Relaxed surfaces of Bi4Cu4Se9 (Pnma)

Miller indices refer to the conventional cell with roughly a = 33.0 Å, b = 4.1 Å, c = 12.3 Å. A slab's termination, or an adsorbate's site, needn't be the most stable one. Unless it was free, the lattice is the bulk crystal's, which may come from another functional.

A (311) slab (48 Bi, 48 Cu and 108 Se atoms), relaxed in r2SCAN+rVV10 with the first 96 atoms held:
204
Lattice="12.8591 0 0 3.8837 34.6083 0 0 0 27.8703" pbc="T T F"
Bi 6.278 15.453 11.433
Se 6.387 28.315 11.484
Se 10.652 5.212 11.624
Bi 7.409 8.535 11.655
Cu 2.359 1.067 11.77
Se 5.032 4.822 11.773
Se 11.579 23.959 11.777
Bi 16.428 31.977 11.787
Cu 9.689 0.638 11.937
Cu 3.496 6.753 11.914
Se 3.468 19.666 11.935
Se 8.053 2.35 11.966
Se 4.21 12.618 11.972
Bi 12.679 29.792 11.961
Se 1.624 3.263 12.29
Se 13.741 10.311 12.253
Cu 14.455 16.176 12.311
Se 9.897 20.578 12.26
Cu 8.262 22.29 12.288
Bi 9.155 27.745 12.264
Bi 5.407 25.56 12.439
Se 10.255 33.577 12.448
Se 12.919 18.106 12.453
Cu 2.732 21.862 12.455
Bi 10.542 14.394 12.57
Se 7.299 17.716 12.601
Se 15.448 29.222 12.741
Se 6.94 5.912 12.838
Bi 11.673 7.476 12.792
Cu 8.789 4.382 12.95
Cu 7.839 11.665 12.922
Bi 5.6 1.497 13.074
Se 3.855 16.052 13.069
Se 11.934 27.314 13.097
Cu 12.515 33.194 13.114
Bi 3.661 10.118 13.171
Se 8.058 24.966 13.168
Bi 7.833 32.079 13.337
Cu 3.259 4.608 13.35
Cu 4.977 28.787 13.434
Se 13.193 14.393 13.511
Se 4.581 22.977 13.509
Se 15.17 25.281 13.523
Se 7.446 13.925 13.587
Se 6.489 21.459 13.646
Bi 12.029 3.224 13.689
Se 10.227 11.564 13.734
Se 6.812 34.571 13.862
Se 13.728 21.668 14.008
Se 6.429 10.067 14.136
Se 10.167 0.171 14.224
Bi 4.627 18.406 14.182
Se 9.21 7.706 14.283
Se 5.37 30.958 14.347
Se 3.463 7.238 14.359
Cu 15.563 27.452 14.436
Se 15.959 33.262 14.361
Cu 13.397 17.023 14.52
Bi 12.707 24.16 14.533
Bi 12.996 11.513 14.699
Se 12.482 31.273 14.702
Se 12.801 5.579 14.801
Bi 11.056 20.134 14.797
Cu 8.025 23.045 14.757
Se 8.606 28.925 14.773
Cu 8.817 9.966 14.948
Cu 7.867 17.249 14.92
Se 9.716 15.719 15.032
Bi 4.983 14.155 15.078
Se 5.092 27.017 15.129
Se 9.358 3.915 15.269
Bi 6.114 7.237 15.3
Se 3.737 3.525 15.418
Se 10.284 22.662 15.422
Bi 15.133 30.679 15.432
Cu 4.949 34.377 15.415
Se 6.759 1.053 15.611
Cu 2.201 5.455 15.559
Se 2.915 11.32 15.618
Se 2.173 18.368 15.58
Bi 11.385 28.494 15.606
Cu 12.278 33.949 15.582
Se 0.329 1.965 15.936
Se 12.447 9.013 15.898
Se 8.603 19.28 15.905
Cu 6.968 20.992 15.933
Bi 7.861 26.447 15.909
Cu 13.16 14.878 15.956
Se 11.624 16.808 16.098
Cu 14.297 20.564 16.1
Bi 4.112 24.262 16.084
Se 8.961 32.28 16.093
Bi 9.247 13.096 16.215
Se 6.004 16.418 16.246
Bi 10.378 6.178 16.437
Se 14.153 27.924 16.386
Se 12.305 18.288 7.637
Se 11.151 31.647 7.701
Bi 7.444 16.989 7.915
Se 5.259 21.062 8.015
Cu 3.345 19.906 8.053
Cu 10.681 19.792 8.336
Se 11.304 22.056 8.423
Se 7.607 0.446 8.534
Bi 13.943 31.315 8.524
Bi 10.561 29.233 8.604
Se 2.083 11.345 8.722
Se 14.131 19.435 8.779
Cu 2.856 17.615 8.953
Se 8.528 19.172 8.985
Cu 9.787 23.693 9.01
Bi 12.012 15.797 9.054
Bi 6.677 26.764 9.12
Se 3.798 30.676 9.099
Cu 4.044 22.543 9.282
Se 13.23 28.76 9.313
Se 5.162 17.425 9.376
Se 9.319 26.121 9.458
Cu 9.618 0.056 9.604
Bi 4.639 11.15 9.647
Se 8.602 15.245 9.634
Bi 6.591 2.741 9.685
Bi 9.5 33.438 9.766
Cu 9.017 12.934 9.926
Se 14.555 15.723 9.864
Se 5.851 24.188 9.874
Se 3.643 26.522 9.879
Se 7.819 22.772 10.009
Se 4.3 1.294 10.16
Se 11.375 12.92 10.191
Se 11.433 1.327 10.404
Bi 13.097 4.653 10.353
Se 14.934 22.941 10.382
Cu 3.519 28.781 10.445
Cu 5.754 30.296 10.45
Se 7.547 11.27 10.541
Bi 5.957 19.934 10.456
Se 4.675 8.562 10.621
Se 4.411 34.445 10.583
Se 6.728 32.381 10.716
Se 10.21 8.75 10.775
Bi 14.232 12.679 10.91
Cu 14.588 18.498 10.935
Bi 12.278 21.505 10.904
Se 1.256 6.966 10.997
Bi 14.198 25.472 10.972
Se 9.883 30.215 11.025
Se 13.712 32.592 10.986
Cu 9.143 18.571 11.245
Cu 9.963 11.027 11.319
Se 11.009 17.047 11.343
Cu 9.316 24.399 11.266
Se 5.654 4.579 16.523
Cu 6.711 10.616 16.536
Cu 7.523 3.056 16.625
Se 10.518 26.045 16.592
Cu 11.225 31.823 16.601
Se 6.811 23.728 16.749
Cu 2.064 3.141 16.933
Se 2.549 14.676 16.864
Bi 6.332 30.774 16.911
Bi 4.393 0.111 16.998
Bi 2.409 8.958 16.962
Se 6.448 12.881 17.099
Se 11.988 13.062 17.245
Se 13.764 23.949 17.161
Se 9.114 10.347 17.328
Se 3.258 21.788 17.279
Cu 4.153 27.535 17.402
Bi 10.701 1.661 17.549
Bi 3.568 16.997 17.518
Se 5.22 20.338 17.465
Se 5.614 33.316 17.484
Cu 14.86 26.011 17.579
Se 5.28 8.698 17.667
Se 12.354 20.467 17.704
Cu 7.628 8.704 17.947
Se 4.036 29.778 17.946
Se 14.716 32.101 17.938
Se 12.773 33.545 17.862
Se 2.11 5.903 18.006
Bi 11.193 22.963 17.974
Se 8.059 6.392 18.241
Bi 12.009 10.483 18.225
Cu 6.977 21.768 18.195
Bi 9.963 19.138 18.295
Se 11.226 30.167 18.424
Se 11.51 4.217 18.514
Se 4.049 25.574 18.591
Cu 16.511 33.715 18.609
Bi 13.809 29.509 18.714
Bi 4.656 5.838 18.811
Se 8.145 2.479 18.89
Cu 0.957 4.014 18.93
Cu 10.839 32.546 18.868
Se 2.553 2.197 19.084
Se 1.713 10.279 19.151
Se 8.979 21.394 19.308
Cu 5.998 1.821 19.534
Se 9.289 34.162 19.45
Cu 0.499 1.721 19.852
Se 11.451 0.562 19.959
Bi 9.232 4.672 19.967
Se 4.38 3.334 20.225

A (210) slab (48 Bi, 48 Cu and 108 Se atoms), relaxed in r2SCAN+rVV10 with the first 80 atoms held:
204
Lattice="12.1946 0 0 0 33.6093 0 0 0 26.1254" pbc="T T F"
Se 11.072 9.242 10.862
Se 5.058 9.576 10.946
Se 7.22 26.047 10.862
Se 1.039 26.381 10.946
Cu 7.44 9.71 10.979
Cu 10.852 26.515 10.979
Cu 1.343 2.141 11.188
Se 11.155 2.275 11.221
Cu 4.754 18.946 11.188
Se 7.136 19.08 11.221
Se 4.975 2.609 11.305
Se 1.122 19.414 11.305
Se 1.271 11.352 11.39
Se 4.826 28.157 11.39
Se 2.963 3.952 11.641
Cu 6.925 3.972 11.646
Se 3.134 20.756 11.641
Cu 11.367 20.776 11.646
Se 4.684 13.072 11.821
Se 1.413 29.876 11.821
Bi 10.342 4.789 11.851
Bi 7.614 13.194 11.851
Se 10.533 13.462 11.918
Bi 7.95 21.593 11.851
Bi 10.678 29.999 11.851
Se 7.759 30.266 11.918
Cu 0.857 13.634 11.961
Cu 5.241 30.438 11.961
Se 6.149 6.148 12.191
Se 12.143 22.953 12.191
Se 2.109 7.713 12.582
Cu 7.873 7.722 12.585
Se 3.988 24.517 12.582
Cu 10.419 24.527 12.585
Bi 4.787 0.102 12.781
Bi 1.311 16.906 12.781
Se 1.991 0.407 12.857
Bi 9.283 0.7 12.93
Se 4.106 17.212 12.857
Bi 9.009 17.504 12.93
Bi 3.186 10.161 13.195
Bi 2.911 26.966 13.195
Se 8.088 10.454 13.268
Bi 10.884 10.759 13.345
Se 10.203 27.258 13.268
Bi 7.408 27.564 13.345
Cu 1.776 3.139 13.541
Se 8.207 3.148 13.543
Cu 4.321 19.944 13.541
Se 10.085 19.953 13.543
Se 0.052 4.713 13.935
Se 6.046 21.518 13.935
Cu 11.338 14.032 14.164
Se 1.661 14.204 14.207
Cu 6.954 30.837 14.164
Se 4.436 31.009 14.207
Bi 4.244 6.072 14.275
Bi 4.581 14.471 14.274
Se 7.51 14.594 14.305
Bi 1.853 22.877 14.275
Bi 1.517 31.276 14.274
Se 10.782 31.399 14.305
Cu 0.827 6.889 14.479
Se 9.06 6.909 14.484
Cu 5.27 23.694 14.479
Se 9.232 23.714 14.484
Se 10.923 16.314 14.735
Se 7.369 33.118 14.735
Se 11.072 8.252 14.82
Se 7.22 25.056 14.82
Se 5.058 8.586 14.904
Cu 7.44 8.72 14.937
Se 1.039 25.391 14.904
Cu 10.852 25.524 14.937
Cu 1.343 1.151 15.146
Cu 4.754 17.955 15.146
Se 11.155 1.284 15.179
Se 7.136 18.089 15.179
Se 4.975 1.619 15.263
Se 1.122 18.423 15.263
Se 11.068 3.205 7.07
Se 7.224 20.01 7.07
Se 4.824 3.525 7.283
Se 1.273 20.33 7.283
Se 2.767 4.793 7.412
Se 3.33 21.598 7.412
Se 0.979 12.063 7.485
Se 5.118 28.867 7.485
Cu 1.106 3.188 7.698
Cu 4.992 19.993 7.698
Se 5.902 7.177 7.79
Se 10.469 14.485 7.787
Se 0.195 23.981 7.79
Se 7.823 31.29 7.787
Se 4.602 13.788 7.922
Se 1.495 30.593 7.922
Bi 7.343 13.818 7.98
Bi 10.949 30.623 7.98
Bi 10.232 5.507 8.092
Bi 8.06 22.312 8.092
Cu 6.392 4.938 8.29
Cu 11.899 21.742 8.29
Cu 0.583 14.129 8.508
Cu 5.514 30.933 8.508
Se 2.11 8.565 8.595
Se 3.988 25.37 8.595
Se 1.935 1.323 8.921
Bi 4.614 1.27 8.86
Bi 1.483 18.075 8.86
Se 4.162 18.128 8.921
Bi 9.551 1.593 9.082
Cu 7.464 8.146 9.073
Bi 8.741 18.398 9.082
Cu 10.828 24.95 9.073
Bi 2.895 11.104 9.166
Se 7.952 11.452 9.213
Bi 10.848 12.121 9.176
Bi 3.202 27.909 9.166
Se 10.34 28.256 9.213
Bi 7.444 28.926 9.176
Se 8.214 4.072 9.473
Se 10.078 20.876 9.473
Cu 2.036 4.554 9.611
Cu 4.061 21.358 9.611
Bi 4.164 7.199 9.927
Bi 1.933 24.003 9.927
Se 0.022 5.717 9.981
Se 6.075 22.522 9.981
Cu 10.856 15.015 10.051
Bi 4.465 15.33 10.129
Se 7.495 15.503 10.117
Cu 7.436 31.819 10.051
Bi 1.632 32.134 10.129
Se 10.797 32.308 10.117
Se 1.636 15.203 10.282
Se 4.461 32.007 10.282
Cu 0.821 7.911 10.517
Cu 5.277 24.716 10.517
Se 9.121 7.824 10.579
Se 9.171 24.628 10.579
Se 7.437 0.517 10.698
Se 10.855 17.321 10.698
Se 1.34 10.344 15.427
Se 4.757 27.149 15.427
Se 3.024 3.037 15.547
Se 3.074 19.842 15.547
Cu 6.918 2.949 15.609
Cu 11.374 19.754 15.609
Se 10.559 12.463 15.843
Se 7.733 29.267 15.843
Se 4.7 12.162 16.008
Bi 7.729 12.336 15.997
Se 1.397 28.967 16.008
Bi 10.562 29.141 15.997
Se 6.119 5.144 16.144
Cu 1.339 12.651 16.075
Se 12.172 21.949 16.144
Cu 4.758 29.456 16.075
Bi 10.262 3.662 16.198
Bi 8.03 20.467 16.198
Cu 8.133 6.307 16.515
Cu 10.159 23.112 16.515
Se 2.117 6.789 16.652
Se 3.981 23.594 16.652
Bi 1.346 15.545 16.949
Se 4.243 16.214 16.912
Bi 4.751 32.349 16.949
Se 1.854 33.018 16.912
Bi 3.453 9.268 17.043
Bi 9.299 16.562 16.959
Bi 2.644 26.073 17.043
Bi 8.993 33.366 16.959
Cu 1.367 2.715 17.052
Cu 4.73 19.52 17.052
Se 8.032 9.538 17.204
Se 10.26 26.342 17.204
Bi 10.712 9.59 17.266
Bi 7.58 26.395 17.266
Se 8.207 2.296 17.53
Se 10.085 19.1 17.53
Cu 11.612 13.537 17.617
Cu 6.68 30.342 17.617
Cu 0.295 5.923 17.836
Cu 5.802 22.728 17.836
Bi 4.135 5.353 18.033
Bi 1.962 22.158 18.033
Bi 4.851 13.848 18.145
Bi 1.246 30.652 18.145
Se 7.592 13.877 18.204
Se 10.7 30.682 18.204
Se 11.999 3.684 18.336
Se 1.725 13.18 18.338
Se 6.293 20.489 18.336
Se 4.372 29.985 18.338
Cu 7.203 7.673 18.427
Cu 11.089 24.478 18.427
Se 11.215 15.603 18.641
Se 7.077 32.408 18.641
Se 8.865 6.068 18.714
Se 9.427 22.872 18.714
Se 10.921 7.336 18.843
Se 7.371 24.141 18.843
Se 4.971 7.656 19.056
Se 1.126 24.461 19.056

A (010) slab (48 Bi, 48 Cu and 108 Se atoms), relaxed in r2SCAN+rVV10 with the first 68 atoms held:
204
Lattice="12.1946 0 0 0 32.6036 0 0 0 24.6601" pbc="T T F"
Cu 6.954 0.461 11.31
Se 4.436 0.638 11.31
Bi 1.517 0.913 11.31
Se 10.782 1.04 11.31
Se 7.369 2.813 11.31
Cu 1.343 4.505 11.31
Se 11.155 4.643 11.31
Se 4.975 4.987 11.31
Se 2.963 6.371 11.31
Cu 6.925 6.392 11.31
Bi 10.342 7.234 11.31
Se 6.149 8.635 11.31
Se 2.109 10.248 11.31
Cu 7.873 10.258 11.31
Bi 3.186 12.772 11.31
Se 8.088 13.074 11.31
Bi 10.884 13.389 11.31
Cu 11.338 16.763 11.31
Se 1.661 16.94 11.31
Bi 4.581 17.215 11.31
Se 7.51 17.342 11.31
Se 10.923 19.114 11.31
Cu 4.754 20.807 11.31
Se 7.136 20.945 11.31
Se 1.122 21.289 11.31
Se 3.134 22.673 11.31
Cu 11.367 22.693 11.31
Bi 7.95 23.536 11.31
Se 12.143 24.937 11.31
Se 3.988 26.55 11.31
Cu 10.419 26.559 11.31
Bi 2.911 29.074 11.31
Se 10.203 29.375 11.31
Bi 7.408 29.69 11.31
Bi 4.787 2.913 13.35
Se 1.991 3.228 13.35
Bi 9.283 3.529 13.35
Cu 1.776 6.044 13.35
Se 8.207 6.054 13.35
Se 0.052 7.667 13.35
Bi 4.244 9.068 13.35
Cu 0.827 9.91 13.35
Se 9.06 9.931 13.35
Se 11.072 11.314 13.35
Se 5.058 11.659 13.35
Cu 7.44 11.797 13.35
Se 1.271 13.489 13.35
Se 4.684 15.262 13.35
Bi 7.614 15.389 13.35
Se 10.533 15.664 13.35
Cu 0.857 15.841 13.35
Bi 1.311 19.215 13.35
Se 4.106 19.53 13.35
Bi 9.009 19.831 13.35
Cu 4.321 22.346 13.35
Se 10.085 22.355 13.35
Se 6.046 23.968 13.35
Bi 1.853 25.37 13.35
Cu 5.27 26.212 13.35
Se 9.232 26.232 13.35
Se 7.22 27.616 13.35
Se 1.039 27.961 13.35
Cu 10.852 28.099 13.35
Se 4.826 29.791 13.35
Se 1.413 31.564 13.35
Bi 10.678 31.69 13.35
Se 7.759 31.966 13.35
Cu 5.241 32.143 13.35
Se 6.125 8.769 6.875
Se 12.167 25.071 6.875
Se 10.992 4.657 6.961
Se 4.833 5.111 6.957
Se 2.713 6.301 7
Se 7.3 20.959 6.961
Se 1.265 21.412 6.957
Se 3.384 22.603 7
Se 4.377 0.859 7.102
Se 8.015 12.86 7.127
Se 1.72 17.16 7.102
Se 10.276 29.162 7.127
Se 7.381 2.853 7.198
Se 2.177 10.139 7.22
Se 10.911 19.154 7.198
Se 3.92 26.441 7.22
Se 10.779 1.14 7.363
Bi 1.411 1.276 7.41
Bi 3.251 12.543 7.4
Bi 10.606 13.389 7.417
Se 7.513 17.442 7.363
Bi 4.687 17.578 7.41
Bi 2.846 28.845 7.4
Bi 7.686 29.691 7.417
Bi 10.11 7.117 7.521
Cu 7.59 10.444 7.507
Bi 8.182 23.419 7.521
Cu 10.702 26.746 7.507
Cu 1.013 4.78 7.695
Cu 5.085 21.082 7.695
Cu 6.442 6.612 7.78
Cu 11.85 22.914 7.78
Cu 6.641 0.739 7.887
Cu 11.651 17.041 7.887
Bi 4.99 3.057 8.795
Bi 1.108 19.359 8.795
Bi 4.305 8.916 8.888
Bi 1.792 25.218 8.888
Bi 9.378 3.331 8.996
Bi 8.914 19.632 8.996
Se 1.381 13.529 9.121
Se 4.592 15.423 9.105
Cu 1.557 15.888 9.07
Se 4.716 29.831 9.121
Se 1.505 31.725 9.105
Cu 4.541 32.19 9.07
Se 8.209 6.015 9.198
Cu 2.037 6.518 9.208
Cu 0.91 9.922 9.244
Se 11.083 11.297 9.234
Bi 7.537 15.462 9.186
Se 10.47 15.564 9.202
Se 10.083 22.317 9.198
Cu 4.06 22.82 9.208
Cu 5.188 26.224 9.244
Se 7.209 27.598 9.234
Bi 10.755 31.764 9.186
Se 7.822 31.866 9.202
Se 1.941 3.211 9.252
Se 12.189 7.719 9.266
Se 9.071 9.937 9.29
Se 5.036 11.616 9.267
Cu 7.4 12.01 9.34
Se 4.156 19.513 9.252
Se 6.103 24.02 9.266
Se 9.221 26.239 9.29
Se 1.062 27.918 9.267
Cu 10.892 28.312 9.34
Cu 1.303 4.291 15.32
Cu 4.794 20.593 15.32
Se 11.133 4.686 15.393
Se 4.986 5.005 15.426
Se 2.974 6.365 15.37
Cu 7.007 6.379 15.416
Se 6.092 8.583 15.394
Se 8.039 13.091 15.408
Se 7.159 20.987 15.393
Se 1.112 21.307 15.426
Se 3.124 22.667 15.37
Cu 11.285 22.681 15.416
Se 0.006 24.885 15.394
Se 10.253 29.392 15.408
Se 4.373 0.738 15.458
Bi 1.44 0.84 15.474
Se 7.478 2.773 15.539
Cu 8.134 9.783 15.452
Se 2.112 10.287 15.462
Se 1.724 17.039 15.458
Bi 4.657 17.142 15.474
Se 10.814 19.075 15.539
Cu 10.158 26.085 15.452
Se 3.986 26.589 15.462
Cu 7.654 0.414 15.59
Se 10.689 0.879 15.555
Cu 10.638 16.716 15.59
Se 7.603 17.18 15.555
Bi 3.281 12.971 15.664
Bi 2.817 29.273 15.664
Bi 10.402 7.385 15.772
Bi 7.89 23.687 15.772
Bi 11.087 13.245 15.865
Bi 7.205 29.547 15.865
Cu 0.544 15.563 16.773
Cu 5.553 31.865 16.773
Cu 0.344 9.69 16.88
Cu 5.753 25.992 16.88
Cu 7.11 11.522 16.965
Cu 11.182 27.824 16.965
Bi 4.013 9.185 17.139
Bi 2.084 25.487 17.139
Bi 4.509 2.913 17.244
Cu 1.492 5.858 17.154
Bi 7.508 15.026 17.25
Bi 1.589 19.214 17.244
Cu 4.605 22.16 17.154
Bi 10.784 31.327 17.25
Bi 9.349 3.759 17.26
Se 4.682 15.162 17.297
Bi 8.943 20.06 17.26
Se 1.415 31.464 17.297
Se 8.274 6.163 17.441
Se 10.018 22.465 17.441
Se 1.918 3.442 17.533
Se 1.284 13.449 17.462
Se 4.179 19.743 17.533
Se 4.813 29.751 17.462
Se 10.474 15.443 17.559
Se 7.818 31.745 17.559
Se 8.811 10.001 17.66
Se 10.93 11.191 17.703
Se 4.895 11.645 17.699
Se 9.481 26.303 17.66
Se 7.362 27.493 17.703
Se 1.203 27.947 17.699
Se 0.027 7.533 17.786
Se 6.07 23.835 17.786

A (510) slab (48 Bi, 48 Cu and 108 Se atoms), relaxed in r2SCAN+rVV10 with the first 94 atoms held:
204
Lattice="12.1946 0 0 0 38.4599 0 0 0 26.9748" pbc="T T F"
Se 4.684 13.479 11.206
Bi 7.614 13.586 11.274
Bi 4.244 6.064 11.38
Se 10.533 13.82 11.42
Cu 0.857 13.97 11.514
Se 10.923 17.827 11.521
Cu 4.321 21.649 11.505
Se 10.085 21.657 11.51
Bi 3.186 10.286 11.615
Bi 4.787 37.142 11.574
Se 2.963 2.696 11.679
Cu 6.925 2.713 11.69
Se 1.991 37.409 11.741
Cu 0.827 6.778 11.826
Se 9.06 6.795 11.837
Se 8.088 10.542 11.775
Bi 10.884 10.809 11.942
Bi 9.283 37.665 11.901
Se 3.988 26.294 12.006
Cu 10.419 26.303 12.011
Se 4.826 30.124 11.996
Cu 6.954 33.981 12.002
Bi 10.342 3.427 12.136
Se 4.436 34.131 12.096
Bi 1.517 34.365 12.242
Se 10.782 34.472 12.31
Cu 4.754 19.262 12.418
Se 6.046 23.024 12.366
Se 7.136 19.379 12.491
Se 11.072 7.968 12.571
Se 1.122 19.671 12.674
Se 5.058 8.26 12.754
Cu 7.44 8.377 12.827
Se 6.149 4.615 12.88
Se 1.413 31.627 12.936
Bi 10.678 31.734 13.003
Bi 1.853 24.212 13.109
Se 7.759 31.968 13.149
Cu 1.776 1.336 13.235
Se 8.207 1.345 13.24
Cu 5.241 32.118 13.243
Se 7.369 35.975 13.25
Bi 1.311 16.83 13.303
Bi 2.911 28.434 13.345
Se 3.134 20.844 13.408
Cu 11.367 20.861 13.419
Se 4.106 17.097 13.47
Se 10.203 28.69 13.504
Bi 9.009 17.353 13.63
Cu 5.27 24.926 13.556
Se 9.232 24.943 13.567
Se 2.109 5.982 13.735
Cu 7.873 5.991 13.74
Se 1.271 9.812 13.725
Cu 11.338 13.669 13.732
Bi 7.408 28.957 13.672
Se 1.661 13.819 13.826
Bi 7.95 21.575 13.866
Bi 4.581 14.053 13.972
Se 7.51 14.16 14.039
Se 0.052 2.712 14.095
Cu 1.343 37.409 14.148
Se 11.155 37.526 14.221
Se 7.22 26.116 14.301
Se 4.975 37.818 14.403
Se 1.039 26.408 14.483
Se 12.143 22.763 14.609
Cu 10.852 26.525 14.557
Se 4.684 11.315 14.665
Bi 7.614 11.422 14.732
Bi 4.244 3.9 14.839
Se 10.533 11.656 14.878
Cu 0.857 11.806 14.972
Se 10.923 15.663 14.979
Cu 4.321 19.484 14.964
Se 10.085 19.492 14.969
Bi 4.787 34.978 15.033
Se 2.963 0.532 15.138
Cu 6.925 0.549 15.148
Bi 3.186 8.122 15.074
Se 8.088 8.378 15.234
Se 1.991 35.245 15.2
Cu 0.827 4.614 15.285
Se 9.06 4.631 15.296
Bi 10.884 8.645 15.401
Bi 9.283 35.501 15.36
Se 3.988 24.13 15.465
Cu 10.419 24.138 15.47
Se 4.826 27.96 15.454
Cu 6.954 31.817 15.461
Bi 10.342 1.263 15.595
Se 4.436 31.967 15.555
Bi 1.517 32.201 15.701
Se 10.782 32.308 15.768
Se 11.134 3.377 7.098
Se 4.875 3.572 7.394
Cu 1.168 3.171 7.69
Se 2.83 4.769 7.918
Bi 4.64 0.926 8.161
Se 1.959 0.981 8.172
Bi 9.796 1.118 8.536
Se 4.018 28.397 8.507
Se 5.245 32.057 8.513
Se 6.41 25.41 8.614
Cu 4.857 23.816 8.692
Bi 10.232 5.243 8.755
Se 7.288 21.652 8.822
Se 4.519 36.25 8.806
Cu 6.436 4.499 8.869
Se 1.206 21.739 8.992
Bi 1.468 36.499 9.04
Se 10.931 36.684 8.957
Se 5.839 6.734 9.191
Cu 5.017 21.409 9.226
Cu 6.82 36.104 9.356
Se 1.497 33.74 9.542
Se 8.331 3.395 9.651
Bi 2.293 26.6 9.748
Bi 10.672 33.869 9.65
Cu 5.168 34.087 9.702
Se 7.88 34.076 9.721
Se 7.5 38.309 9.696
Bi 3.319 30.709 9.775
Cu 2.055 3.93 9.94
Se 3.146 22.941 9.852
Bi 1.494 19.031 9.967
Se 4.183 19.296 9.997
Cu 5.367 27.05 9.996
Se 9.355 27.185 10.106
Se 10.32 30.949 10.148
Bi 8.753 19.638 10.281
Bi 7.832 23.875 10.338
Bi 7.47 31.251 10.323
Se 2.272 8.062 10.369
Se 1.712 16.038 10.449
Cu 1.46 1.186 10.545
Cu 7.418 7.625 10.503
Se 1.124 11.787 10.5
Cu 11.926 22.661 10.493
Se 0.022 4.907 10.635
Se 11.284 1.233 10.812
Bi 4.734 16.211 10.791
Se 7.48 16.341 10.827
Se 7.315 28.281 10.817
Se 5.006 1.554 10.864
Cu 11.588 15.768 10.85
Se 1.088 28.642 10.977
Cu 10.926 28.678 11.005
Se 0.012 24.89 11.208
Se 6.109 20.897 15.767
Cu 4.829 17.109 15.97
Se 7.185 17.145 15.997
Se 11.103 5.773 16.111
Se 1.383 29.446 16.148
Cu 5.491 30.019 16.125
Se 5.187 6.094 16.163
Se 1.217 17.506 16.158
Bi 10.831 29.576 16.184
Se 6.119 2.42 16.339
Cu 7.558 6.141 16.43
Cu 5.829 23.125 16.482
Se 7.809 29.749 16.526
Se 7.221 34 16.474
Cu 1.32 38.162 16.472
Bi 1.734 21.912 16.637
Se 8.369 37.725 16.606
Bi 1.373 14.536 16.652
Bi 2.655 26.149 16.694
Se 4.223 14.838 16.827
Se 3.257 18.602 16.869
Cu 8.153 3.397 17.035
Cu 11.464 18.737 16.978
Se 10.281 26.491 16.978
Bi 7.591 26.756 17.008
Se 9.244 22.846 17.123
Bi 9.417 15.078 17.2
Bi 8.39 19.187 17.227
Se 2.234 3.932 17.324
Se 1.403 7.478 17.278
Se 1.782 11.711 17.254
Cu 11.265 11.7 17.273
Bi 4.575 11.918 17.324
Se 7.595 12.047 17.433
Cu 0.722 9.683 17.619
Cu 11.115 24.378 17.749
Se 11.936 0.593 17.784
Bi 7.565 9.288 17.935
Se 4.834 9.103 18.018
Se 7.303 24.047 17.983
Cu 0.339 2.828 18.105
Bi 4.135 2.084 18.22
Se 10.616 9.537 18.169
Se 1.19 24.135 18.152
Cu 10.954 21.971 18.282
Bi 3.699 6.209 18.439
Se 0.313 20.377 18.36
Se 11.342 13.73 18.462
Se 10.115 17.39 18.468
Se 8.056 6.346 18.803
Bi 10.737 6.401 18.814
Se 8.928 2.558 19.057
Cu 7.265 4.156 19.285
Se 10.972 3.755 19.581
Se 5.037 3.95 19.877
